Relaxed structures from a DFT study of an O vacancy near the interface of Al2O3 on Al0.25Ga0.75N(0001)

They can include metastable forms and reference structures, such as a clean host or a free molecule. Learned potentials proposed many of the starting structures, and made any amorphous part.

A periodic cell (Al71Ga56H4N75O78, charge +1, net moment 1 μB), relaxed in r2SCAN:
284
Lattice="11.4785 0 0 -0.4415 11.47 0 -0.3357 -0.4538 23.5157" pbc="T T T"
N 3.504 0.919 -0.002
N 2.558 4.005 0.095
N 10.966 4.79 0.128
N 7.853 5.487 0.079
N 0.796 10.098 0.062
N 0.365 1.686 0.199
N 8.734 2.4 0.174
N 5.615 3.175 0.21
N 4.71 6.289 0.195
N 6.918 8.597 0.195
N 3.953 9.351 0.238
N 6.537 0.17 0.336
N 1.742 7.088 0.269
N 10.042 7.845 0.329
N 9.113 10.926 0.335
Ga 2.185 2.191 0.731
Ga 2.564 10.638 0.748
Al 5.175 1.432 0.799
Ga 10.491 3.002 0.77
Ga 7.415 3.733 0.785
Ga 4.314 4.495 0.825
Ga 1.238 5.261 0.804
Ga 9.583 6.006 0.823
Ga 6.546 6.766 0.788
Al 3.492 7.59 0.836
Ga 10.954 11.343 0.815
Al 8.288 0.719 0.903
Ga 0.356 8.356 0.854
Ga 8.668 9.094 0.909
Al 5.667 9.84 0.871
N 5.171 1.387 2.71
N 2.16 2.176 2.699
N 10.523 2.971 2.715
N 7.415 3.729 2.74
N 6.527 6.797 2.739
N 3.403 7.566 2.723
N 2.554 10.677 2.71
N 8.243 0.685 2.776
N 4.317 4.497 2.757
N 1.25 5.306 2.752
N 9.619 6.015 2.77
N 0.399 8.308 2.79
N 8.727 9.091 2.821
N 5.662 9.894 2.753
N 10.951 11.374 2.752
Ga 5.643 3.195 3.346
Al 6.509 0.178 3.365
Al 3.439 0.932 3.354
Ga 0.372 1.698 3.362
Ga 8.751 2.469 3.385
Ga 2.547 3.979 3.363
Ga 10.959 4.75 3.387
Ga 7.841 5.515 3.384
Ga 4.755 6.298 3.368
Al 1.69 7.049 3.375
Ga 10.076 7.81 3.389
Ga 6.954 8.581 3.413
Ga 3.869 9.37 3.35
Ga 0.813 10.117 3.396
Ga 9.168 10.89 3.403
N 6.527 0.176 5.256
N 3.406 0.896 5.262
N 0.32 1.722 5.315
N 8.793 2.474 5.331
N 5.65 3.215 5.293
N 2.548 3.977 5.306
N 10.936 4.707 5.342
N 7.818 5.549 5.326
N 4.8 6.319 5.317
N 1.673 7.036 5.27
N 10.042 7.84 5.335
N 3.843 9.389 5.298
N 0.833 10.127 5.34
N 9.179 10.837 5.35
N 6.994 8.562 5.36
Ga 8.293 0.676 5.936
Ga 5.18 1.428 5.91
Ga 7.423 3.735 5.926
Ga 4.325 4.511 5.898
Ga 9.616 6.028 5.926
Al 6.535 6.809 5.92
Ga 3.433 7.585 5.922
Ga 0.355 8.327 5.938
Al 8.741 9.084 5.934
Ga 5.636 9.865 5.923
Al 2.556 10.631 5.93
Ga -0.082 -0.084 5.962
Ga 2.102 2.192 5.953
Al 10.515 2.959 5.954
Ga 1.229 5.26 5.956
N 4.277 4.498 7.834
N 6.538 6.807 7.802
N 8.76 9.095 7.827
N 2.576 10.605 7.827
N -0.05 -0.053 7.917
N 8.294 0.702 7.889
N 5.168 1.446 7.856
N 2.065 2.228 7.925
N 10.508 2.904 7.86
N 7.447 3.7 7.875
N 1.261 5.229 7.928
N 9.628 6.013 7.864
N 3.441 7.625 7.872
N 0.358 8.316 7.885
N 5.591 9.871 7.869
Ga 5.635 3.238 8.438
Ga 4.765 6.301 8.421
Ga 6.971 8.614 8.444
Ga 6.509 0.19 8.499
Ga 3.403 0.921 8.507
Al 0.338 1.686 8.539
Al 8.758 2.446 8.459
Al 2.581 3.971 8.477
Ga 10.916 4.72 8.502
Ga 7.849 5.526 8.466
Ga 1.689 7.056 8.51
Ga 10.068 7.794 8.506
Al 3.862 9.377 8.479
Ga 0.816 10.095 8.534
Ga 9.203 10.88 8.499
N 8.784 2.463 10.34
N 4.773 6.278 10.34
N 5.61 3.274 10.374
N 2.662 3.98 10.386
N 7.823 5.538 10.411
N 6.947 8.686 10.377
N 3.862 9.415 10.378
N 9.22 10.876 10.443
N 6.466 0.2 10.459
N 3.375 0.892 10.475
N 0.309 1.678 10.485
N 10.886 4.695 10.47
N 1.706 7.032 10.486
N 10.074 7.761 10.451
N 0.86 10.048 10.499
Ga 7.416 3.717 10.897
Ga 1.244 5.201 10.877
Ga 5.133 1.514 11.012
Ga 2.089 2.229 11.047
Al 10.466 2.928 11.028
Al 4.388 4.562 10.986
Ga 6.511 6.857 10.962
Ga 3.507 7.597 10.987
Ga 8.753 9.1 10.999
Al 5.611 9.899 10.98
Ga 8.286 0.68 11.051
Ga 0.35 8.261 11.138
Al 2.558 10.607 11.107
Ga -0.057 -0.187 11.174
Ga 9.553 6.009 11.16
H 8.31 0.678 12.581
O 7.349 3.378 12.73
O 1.174 4.99 12.708
O 6.593 7.3 12.739
O 5.381 9.879 12.723
O 4.74 2.026 12.834
O 4.743 4.759 12.755
O 3.893 7.472 12.795
O 9.049 8.94 12.823
O 10.415 2.976 12.853
O 2.603 10.822 12.912
O 1.869 2.421 12.97
O 9.025 6.1 12.991
O 0.248 7.885 13.043
O -0.245 10.707 12.977
Al 5.704 3.387 13.597
Al 0.521 3.562 13.637
Al 8.145 7.618 13.564
Al 8.769 2.847 13.714
Al 5.347 8.267 13.721
Al 4.011 6.029 13.814
Al 0.855 6.379 13.759
Al 4.199 10.707 13.774
Al 10.559 9.178 13.927
Al 3.318 2.166 13.956
Al 1.125 11.171 14.178
O 8.659 1.267 14.567
O -0.337 5.369 14.594
O 2.414 6.164 14.645
O 5.518 0.396 14.782
O 4.143 3.514 14.844
Al 9.363 5.697 14.758
O 6.957 8.528 14.772
O 4.225 9.308 14.83
O 0.369 0.811 15.002
O 3.044 0.759 15.036
O 6.709 2.904 15.043
O 9.074 3.933 15.035
O 5.093 6.746 14.986
O 9.631 7.601 14.964
O 0.757 9.682 15.133
O 9.457 10.177 15.104
Al 10.109 0.428 15.212
Al 7.029 1.084 15.393
O 0.85 3.352 15.378
O 7.561 5.845 15.455
Al 7.976 9.547 15.829
Al 7.546 4.127 16.111
Al 6.531 7.197 16.112
Al 4.499 0.765 16.302
Al -0.095 4.749 16.315
Al 2.375 6.375 16.4
O 7.253 11.027 16.386
Al 0.437 1.929 16.451
Al 3.992 9.092 16.513
Al 4.336 3.865 16.563
O 10.222 1.304 16.729
O 2.507 8.122 16.728
O 9.787 5.723 16.806
Al 9.667 7.504 16.846
Al 0.982 9.132 16.774
O 0.785 6.111 16.906
O 6.123 1.345 16.994
O 8.025 8.197 16.978
O 3.831 2.287 17.182
O 5.936 4.302 17.165
O 5.304 8.131 17.205
O 3.288 5.129 17.29
O 10.811 8.791 17.306
O 3.876 10.713 17.283
O -0.202 3.396 17.533
O 8.499 3.756 17.65
Al 7.136 0.306 17.904
O 1.373 1.189 17.873
Al 9.573 2.396 17.944
O 1.555 9.799 18.381
Al 2.786 2.025 18.499
Al 9.144 5.308 18.522
Al 6.258 5.316 18.564
O 8.447 1.132 18.654
O 9.742 7.161 18.879
Al 5.053 7.678 18.893
Al 10.202 9.149 18.99
Al 1.429 -0.168 19.145
O 5.844 10.754 19.075
O 2.123 3.539 19.15
Al 2.918 5.251 19.188
O 8.619 10.034 19.209
Al 4.022 10.609 19.187
O -0.7 10.882 19.21
Al 0.232 3.399 19.333
O 4.684 5.953 19.255
O 3.714 8.765 19.284
O 3.268 0.571 19.445
O 1.687 6.574 19.365
O 10.556 2.053 19.46
O 10.673 4.877 19.461
Al 1.931 8.374 19.543
Al 9.796 0.384 19.561
O 7.651 5.188 19.619
Al -0.175 6.596 19.713
Al 7.044 9.66 19.748
O 6.459 8.054 19.822
O 0.11 8.441 19.976
O 1.557 -0.319 21.039
O 3.07 5.037 21.085
O 3.95 10.573 21.149
O 0.582 3.553 21.191
O 9.272 0.53 21.294
O 6.694 1.984 21.269
O 3.601 2.292 21.398
O 2.037 8.608 21.356
Al 3.193 0.428 21.535
O 8.947 3.751 21.479
O 5.762 4.592 21.471
Al 7.58 5.025 21.518
O 10.795 6.276 21.463
O 7.186 9.709 21.517
O 7.98 6.843 21.628
O 4.805 7.552 21.601
O 9.982 9.187 21.615
Al 0.451 9.52 21.642
Al 2.294 3.569 21.729
Al 10.603 4.458 21.749
Al 8.336 2.036 21.795
Al 4.474 5.798 21.839
Al 6.603 8.007 21.769
Al 5.333 2.834 21.855
Al 3.667 8.945 21.884
Al 9.6 7.449 22.021
Al 8.722 10.395 22.035
H 0.021 1.204 22.693
H 6.227 -0.294 22.826
H 1.365 6.662 22.764

A periodic cell (Al71Ga56H4N75O78), relaxed in r2SCAN:
284
Lattice="11.4785 0 0 -0.4415 11.47 0 -0.3357 -0.4538 23.5157" pbc="T T T"
N 3.502 0.901 0.008
N 5.601 3.181 0.107
N 2.543 3.999 0.113
N 10.959 4.796 0.129
N 7.859 5.497 0.081
N 0.805 10.093 0.059
N 0.366 1.685 0.202
N 8.741 2.401 0.171
N 4.708 6.299 0.193
N 6.926 8.596 0.188
N 3.953 9.343 0.249
N 6.543 0.169 0.326
N 1.74 7.086 0.275
N 10.047 7.846 0.327
N 9.12 10.923 0.333
Ga 2.19 2.184 0.725
Ga 7.385 3.731 0.726
Al 5.18 1.45 0.754
Ga 10.49 3.007 0.765
Ga 4.322 4.485 0.781
Ga 1.234 5.257 0.803
Ga 9.579 6.007 0.82
Ga 6.541 6.763 0.773
Al 3.491 7.584 0.839
Ga 2.569 10.633 0.752
Ga 10.962 11.341 0.807
Al 8.292 0.72 0.89
Ga 0.36 8.356 0.851
Ga 8.671 9.092 0.902
Al 5.671 9.839 0.861
N 5.173 1.393 2.686
N 2.158 2.172 2.701
N 10.522 2.972 2.715
N 7.407 3.728 2.71
N 4.318 4.495 2.734
N 6.524 6.8 2.734
N 3.4 7.565 2.729
N 5.663 9.895 2.748
N 2.554 10.674 2.717
N 8.244 0.685 2.767
N 1.246 5.306 2.757
N 9.618 6.017 2.773
N 0.398 8.309 2.792
N 8.727 9.092 2.818
N 10.952 11.374 2.75
Al 6.507 0.183 3.347
Al 3.443 0.933 3.342
Ga 5.641 3.197 3.327
Ga 2.55 3.978 3.348
Ga 3.87 9.369 3.345
Ga 0.371 1.699 3.358
Ga 8.743 2.474 3.366
Ga 10.956 4.75 3.384
Ga 7.836 5.51 3.365
Ga 4.754 6.291 3.354
Al 1.687 7.048 3.373
Ga 10.073 7.811 3.385
Ga 6.953 8.58 3.404
Ga 0.812 10.118 3.395
Ga 9.167 10.892 3.395
N 6.524 0.179 5.245
N 3.406 0.897 5.257
N 0.316 1.722 5.315
N 8.788 2.476 5.321
N 5.647 3.215 5.283
N 2.546 3.977 5.299
N 10.931 4.706 5.344
N 7.813 5.547 5.317
N 4.797 6.317 5.31
N 1.668 7.036 5.271
N 10.038 7.84 5.335
N 3.841 9.389 5.297
N 0.829 10.128 5.341
N 9.175 10.839 5.347
N 6.991 8.563 5.356
Ga 8.288 0.679 5.929
Ga 5.178 1.43 5.904
Ga 2.101 2.192 5.948
Ga 7.418 3.734 5.919
Ga 4.322 4.508 5.891
Ga 9.61 6.027 5.921
Al 6.532 6.808 5.91
Ga 3.431 7.583 5.914
Ga 0.35 8.328 5.935
Al 8.736 9.086 5.93
Ga 5.635 9.868 5.914
Al 2.553 10.633 5.925
Ga -0.087 -0.082 5.961
Al 10.509 2.958 5.951
Ga 1.226 5.256 5.951
N 4.272 4.496 7.831
N 6.535 6.808 7.797
N 8.755 9.098 7.825
N 2.569 10.607 7.825
N -0.056 -0.05 7.919
N 8.287 0.705 7.886
N 5.162 1.446 7.853
N 2.061 2.228 7.925
N 10.502 2.904 7.861
N 7.442 3.7 7.872
N 1.255 5.226 7.926
N 9.621 6.013 7.862
N 3.434 7.623 7.866
N 0.351 8.316 7.883
N 5.586 9.875 7.861
Ga 5.631 3.236 8.439
Ga 4.76 6.3 8.413
Ga 6.964 8.618 8.44
Ga 6.503 0.192 8.501
Ga 3.398 0.922 8.511
Al 0.334 1.688 8.544
Al 8.752 2.448 8.463
Al 2.576 3.969 8.479
Ga 10.91 4.72 8.504
Ga 7.842 5.525 8.465
Ga 1.681 7.054 8.505
Ga 10.06 7.795 8.504
Al 3.858 9.377 8.469
Ga 0.809 10.095 8.533
Ga 9.196 10.883 8.501
N 8.778 2.465 10.347
N 4.767 6.278 10.332
N 5.605 3.271 10.375
N 2.655 3.979 10.389
N 7.813 5.538 10.412
N 10.063 7.762 10.449
N 6.937 8.697 10.374
N 3.855 9.412 10.364
N 9.213 10.882 10.446
N 6.459 0.203 10.462
N 3.369 0.89 10.482
N 0.305 1.681 10.495
N 10.878 4.696 10.474
N 1.693 7.03 10.478
N 0.848 10.046 10.497
Ga 7.408 3.717 10.912
Ga 1.236 5.201 10.885
Ga 5.126 1.515 11.03
Al 10.458 2.93 11.043
Al 4.384 4.562 10.985
Ga 6.503 6.863 10.955
Ga 3.494 7.596 10.974
Ga 8.746 9.105 11.001
Al 5.593 9.905 10.988
Ga 8.278 0.682 11.063
Ga 2.086 2.229 11.067
Ga 0.34 8.258 11.141
Al 2.551 10.595 11.103
Ga -0.063 -0.186 11.184
Ga 9.543 6.011 11.164
H 8.3 0.681 12.595
O 7.341 3.379 12.745
O 4.738 4.763 12.746
O 1.166 4.995 12.715
O 6.588 7.333 12.723
O 5.329 9.897 12.726
O 4.739 2.028 12.849
O 3.862 7.471 12.779
O 9.056 8.95 12.823
O 10.407 2.979 12.867
O 2.579 10.764 12.896
O 1.875 2.431 12.991
O 9.011 6.11 12.992
O 0.235 7.876 13.04
O -0.257 10.716 12.987
Al 5.696 3.395 13.627
Al 8.142 7.635 13.556
Al 8.758 2.854 13.747
Al 0.512 3.57 13.66
Al 5.314 8.285 13.696
Al 3.984 6.024 13.805
Al 0.842 6.378 13.778
Al 4.155 10.728 13.822
Al 10.561 9.172 13.95
Al 3.326 2.175 13.989
Al 1.135 11.143 14.175
O 8.691 1.272 14.601
O -0.358 5.357 14.594
O 2.402 6.165 14.657
O 5.559 0.388 14.796
Al 9.344 5.707 14.769
O 6.958 8.559 14.753
O 4.164 3.543 14.853
O 5.098 6.771 14.915
O 4.233 9.303 14.864
O 3.107 0.67 14.966
O 0.427 0.794 15.046
O 9.623 7.602 14.978
O 6.717 2.91 15.069
O 9.054 3.951 15.053
O 0.745 9.645 15.122
O 9.462 10.181 15.118
Al 10.154 0.43 15.24
Al 7.051 1.087 15.421
O 0.843 3.352 15.396
O 7.547 5.866 15.453
Al 7.986 9.542 15.849
Al 6.508 7.215 16.004
Al 7.516 4.157 16.157
Al 4.525 0.733 16.318
Al -0.136 4.743 16.331
Al 2.343 6.348 16.426
O 7.262 11.017 16.415
Al 0.501 1.928 16.514
Al 4.375 3.868 16.615
Al 4.026 9.02 16.554
O 2.509 8.097 16.733
O 10.278 1.277 16.764
O 9.731 5.697 16.828
Al 0.983 9.108 16.773
O 0.724 6.142 16.88
Al 9.652 7.478 16.893
O 6.138 1.351 17.015
O 7.987 8.156 16.971
O 3.785 2.242 17.063
O 5.959 4.502 17.159
O 5.315 7.949 17.216
O 3.262 5.117 17.286
O 10.801 8.784 17.303
O 3.942 10.662 17.286
O -0.222 3.4 17.545
O 8.476 3.706 17.662
Al 7.142 0.31 17.931
O 1.471 1.265 17.939
Al 9.59 2.382 17.948
O 1.568 9.79 18.365
Al 2.987 2.122 18.602
Al 9.048 5.257 18.563
O 8.47 1.112 18.661
O 9.726 7.145 18.877
Al 5.078 7.583 18.941
Al 5.864 4.453 19.034
Al 10.246 9.166 18.99
Al 1.489 -0.136 19.119
O 5.877 10.731 19.088
O 2.061 3.554 19.183
Al 2.965 5.178 19.221
O 8.659 10.024 19.211
Al 4.06 10.58 19.2
O -0.654 10.896 19.191
Al 0.229 3.387 19.346
O 4.656 5.938 19.343
O 3.746 8.736 19.255
O 3.335 0.536 19.446
O 1.693 6.535 19.354
O 10.556 2.047 19.471
O 10.618 4.853 19.486
Al 1.956 8.338 19.524
Al 9.829 0.378 19.562
O 7.513 5.134 19.584
Al -0.175 6.569 19.692
Al 7.082 9.633 19.736
O 6.496 8.033 19.811
O 0.128 8.421 19.959
O 1.577 -0.338 21.028
O 0.546 3.532 21.219
O 3.034 5.031 21.156
O 3.971 10.55 21.168
O 9.301 0.525 21.297
O 6.714 1.946 21.286
O 2.055 8.587 21.344
O 3.5 2.241 21.422
Al 3.193 0.405 21.532
O 8.935 3.76 21.479
O 5.787 4.654 21.505
Al 7.585 5.048 21.495
O 10.817 6.279 21.461
O 7.219 9.693 21.507
Al 5.292 2.845 21.642
O 8.014 6.844 21.61
O 4.822 7.572 21.605
O 10.013 9.19 21.613
Al 0.475 9.51 21.625
Al 2.257 3.55 21.741
Al 10.591 4.464 21.74
Al 8.349 2.031 21.791
Al 4.459 5.82 21.821
Al 6.622 7.998 21.754
Al 3.674 8.938 21.896
Al 9.627 7.453 22.015
Al 8.744 10.392 22.03
H 0.021 1.209 22.696
H 6.239 -0.292 22.815
H 1.369 6.651 22.77

A periodic cell (Al71Ga56H4N75O78), relaxed in r2SCAN:
284
Lattice="11.4785 0 0 -0.4415 11.47 0 -0.3357 -0.4538 23.5157" pbc="T T T"
N 0.813 10.103 0.044
N 5.613 3.178 0.149
N 2.559 3.998 0.087
N 10.965 4.793 0.093
N 7.857 5.491 0.07
N 0.374 1.685 0.191
N 8.744 2.399 0.167
N 4.722 6.294 0.196
N 6.935 8.593 0.184
N 3.961 9.34 0.243
N 6.551 0.166 0.326
N 1.749 7.086 0.264
N 10.055 7.846 0.317
N 9.126 10.921 0.328
Ga 2.198 2.186 0.71
Ga 10.501 3.01 0.749
Ga 7.408 3.731 0.748
Ga 2.577 10.639 0.736
Al 5.188 1.439 0.77
Ga 4.319 4.49 0.794
Ga 1.236 5.254 0.779
Ga 9.592 6.002 0.798
Ga 6.552 6.764 0.778
Al 3.498 7.583 0.835
Ga 0.369 8.36 0.835
Ga 10.969 11.343 0.799
Al 8.301 0.717 0.889
Ga 8.681 9.09 0.897
Al 5.679 9.834 0.858
N 5.179 1.389 2.693
N 2.165 2.173 2.689
N 10.528 2.972 2.703
N 7.415 3.728 2.718
N 4.322 4.495 2.739
N 1.25 5.304 2.739
N 6.531 6.798 2.735
N 3.406 7.564 2.724
N 5.669 9.893 2.745
N 2.56 10.676 2.705
N 10.957 11.374 2.744
N 8.249 0.684 2.766
N 9.623 6.015 2.757
N 0.404 8.31 2.78
N 8.733 9.091 2.814
Al 3.446 0.933 3.341
Ga 0.377 1.699 3.35
Ga 5.646 3.196 3.331
Ga 2.55 3.978 3.345
Ga 3.874 9.369 3.341
Al 6.514 0.179 3.35
Ga 8.753 2.471 3.367
Ga 10.962 4.75 3.375
Ga 7.846 5.512 3.367
Ga 4.76 6.292 3.357
Al 1.691 7.046 3.364
Ga 10.081 7.808 3.376
Ga 6.96 8.58 3.404
Ga 0.818 10.117 3.387
Ga 9.174 10.89 3.392
N 6.527 0.178 5.247
N 3.408 0.897 5.254
N 0.319 1.723 5.309
N 8.792 2.475 5.321
N 5.649 3.215 5.284
N 2.547 3.977 5.295
N 10.934 4.706 5.336
N 7.818 5.548 5.317
N 4.8 6.317 5.311
N 1.671 7.035 5.264
N 10.042 7.839 5.327
N 3.844 9.389 5.293
N 0.833 10.127 5.335
N 9.179 10.838 5.344
N 6.994 8.562 5.355
Ga 8.292 0.678 5.93
Ga 5.18 1.429 5.905
Ga 2.102 2.192 5.947
Al 10.513 2.959 5.949
Ga 7.422 3.734 5.92
Ga 4.323 4.509 5.892
Ga 1.228 5.257 5.949
Ga 9.614 6.027 5.921
Al 6.535 6.808 5.913
Ga 3.432 7.583 5.915
Ga 0.354 8.327 5.932
Al 8.741 9.084 5.928
Ga 5.637 9.867 5.916
Al 2.556 10.632 5.924
Ga -0.082 -0.082 5.958
N 4.271 4.497 7.832
N 6.536 6.808 7.799
N 8.757 9.095 7.823
N 2.572 10.607 7.824
N -0.053 -0.051 7.915
N 8.288 0.704 7.886
N 5.162 1.446 7.854
N 2.061 2.228 7.923
N 10.502 2.904 7.859
N 7.441 3.7 7.872
N 1.255 5.227 7.924
N 9.622 6.013 7.862
N 3.435 7.625 7.868
N 0.352 8.316 7.881
N 5.587 9.874 7.863
Ga 5.629 3.237 8.443
Ga 4.76 6.3 8.417
Ga 6.966 8.618 8.443
Ga 6.503 0.192 8.504
Ga 3.398 0.922 8.514
Al 0.333 1.688 8.543
Al 8.751 2.448 8.464
Al 2.574 3.971 8.48
Ga 10.91 4.72 8.506
Ga 7.844 5.524 8.469
Ga 1.681 7.054 8.508
Ga 10.062 7.794 8.507
Al 3.858 9.379 8.475
Ga 0.813 10.095 8.535
Ga 9.199 10.881 8.498
N 8.772 2.466 10.347
N 4.766 6.279 10.336
N 5.599 3.273 10.379
N 2.65 3.982 10.389
N 7.813 5.536 10.416
N 6.937 8.697 10.376
N 3.854 9.416 10.372
N 9.214 10.879 10.44
N 6.456 0.206 10.466
N 3.366 0.892 10.483
N 0.3 1.681 10.492
N 10.875 4.695 10.476
N 1.692 7.03 10.482
N 10.064 7.76 10.454
N 0.854 10.046 10.498
Ga 7.401 3.716 10.919
Ga 1.233 5.201 10.893
Ga 5.12 1.517 11.038
Al 10.453 2.929 11.044
Al 4.377 4.563 10.992
Ga 6.503 6.863 10.959
Ga 3.493 7.598 10.977
Ga 8.747 9.105 11.003
Al 5.596 9.907 10.994
Ga 8.279 0.68 11.06
Ga 2.081 2.23 11.066
Al 2.552 10.603 11.119
Ga -0.062 -0.188 11.18
Ga 9.541 6.009 11.175
Ga 0.34 8.261 11.15
H 8.314 0.668 12.59
O 1.155 4.992 12.722
O 6.593 7.332 12.726
O 5.34 9.899 12.735
O 7.319 3.372 12.752
O 4.719 4.763 12.758
O 3.864 7.477 12.782
O 9.057 8.95 12.824
O 4.719 2.033 12.854
O 10.39 2.979 12.866
O 2.59 10.797 12.918
O 1.861 2.429 12.98
O 9.006 6.104 13.005
O 0.231 7.876 13.05
O -0.247 10.7 12.972
Al 5.673 3.393 13.637
Al 8.15 7.635 13.562
Al 8.741 2.851 13.746
Al 0.499 3.558 13.664
Al 5.32 8.278 13.7
Al 3.971 6.032 13.811
Al 0.825 6.373 13.786
Al 4.166 10.717 13.832
Al 3.299 2.174 13.996
Al 10.563 9.186 13.952
Al 1.113 11.175 14.188
O 8.633 1.268 14.586
O -0.372 5.353 14.601
O 2.39 6.179 14.663
O 5.492 0.408 14.829
Al 9.331 5.698 14.795
O 6.958 8.551 14.758
O 4.126 3.535 14.866
O 5.096 6.765 14.918
O 4.239 9.293 14.868
O 3.037 0.724 15.024
O 0.366 0.826 14.982
O 9.609 7.6 14.989
O 6.673 2.915 15.087
O 9.025 3.943 15.056
O 0.734 9.676 15.135
O 9.454 10.189 15.113
Al 10.111 0.449 15.224
Al 7.004 1.089 15.433
O 0.845 3.354 15.392
O 7.529 5.853 15.492
Al 7.989 9.538 15.85
Al 6.504 7.218 16.011
Al 7.494 4.144 16.174
Al -0.124 4.73 16.331
Al 4.453 0.769 16.377
Al 2.326 6.37 16.431
O 7.242 11.009 16.402
Al 0.512 1.902 16.506
Al 4.327 3.869 16.614
Al 4.021 9.026 16.56
O 10.238 1.309 16.729
O 2.493 8.117 16.741
O 9.731 5.686 16.825
Al 0.982 9.158 16.79
O 0.714 6.139 16.892
Al 9.653 7.471 16.911
O 6.124 1.341 17.045
O 7.985 8.158 16.982
O 3.797 2.276 17.2
O 5.927 4.467 17.192
O 5.305 7.941 17.22
O 3.25 5.145 17.3
O 10.804 8.786 17.318
O 3.932 10.659 17.297
O -0.207 3.402 17.551
O 8.472 3.701 17.673
Al 7.152 0.294 17.927
O 1.379 1.191 17.86
Al 9.598 2.383 17.95
O 1.58 9.819 18.389
Al 9.066 5.237 18.567
O 8.473 1.105 18.665
O 9.724 7.104 18.877
Al 5.078 7.576 18.944
Al 3.604 2.382 18.981
Al 5.847 4.471 19.036
Al 10.268 9.195 19
Al 1.504 -0.052 19.069
O 5.89 10.71 19.082
Al 2.936 5.221 19.223
O 8.668 10.018 19.194
Al 4.071 10.577 19.197
Al 0.305 3.319 19.317
O 2.165 3.534 19.264
O 4.659 5.92 19.343
O 1.69 6.556 19.349
O 3.75 8.726 19.263
O -0.636 10.893 19.264
O 3.437 0.597 19.471
O 10.554 2.045 19.475
O 10.647 4.816 19.513
Al 1.95 8.363 19.52
Al 9.84 0.381 19.565
O 7.497 5.103 19.587
Al -0.173 6.56 19.685
Al 7.096 9.612 19.72
O 6.504 8.012 19.806
O 0.126 8.414 19.956
O 1.62 -0.308 21.011
O 0.559 3.491 21.212
O 3.022 5.079 21.17
O 4.001 10.535 21.172
O 9.292 0.522 21.298
O 6.712 1.963 21.276
O 2.056 8.602 21.339
O 3.561 2.278 21.376
Al 3.229 0.398 21.504
O 8.93 3.751 21.469
O 5.768 4.618 21.47
Al 7.586 5.034 21.494
O 10.827 6.278 21.454
O 7.229 9.68 21.495
O 8.02 6.83 21.604
O 4.833 7.561 21.602
O 10.016 9.191 21.608
Al 0.484 9.543 21.601
Al 2.262 3.572 21.705
Al 10.6 4.45 21.674
Al 6.633 7.991 21.75
Al 8.354 2.028 21.784
Al 5.322 2.837 21.753
Al 4.463 5.818 21.831
Al 3.681 8.929 21.889
Al 9.637 7.45 22.003
Al 8.746 10.387 22.025
H 0.033 1.212 22.685
H 6.238 -0.3 22.815
H 1.381 6.656 22.759
N 3.187 0.459 23.504
